Relaxed crystal structures

V5Si2B (I4/mcm), relaxed in r2SCAN:
{"group": "I4/mcm", "cell": {"a": 9.227, "c": 4.474}, "sites": [["V", "4b", 0, 0.5, 0.25], ["V", "16k", 0.0697, 0.2058, 0], ["Si", "8h", 0.1676, 0.6676, 0], ["B", "4a", 0, 0, 0.25]]}
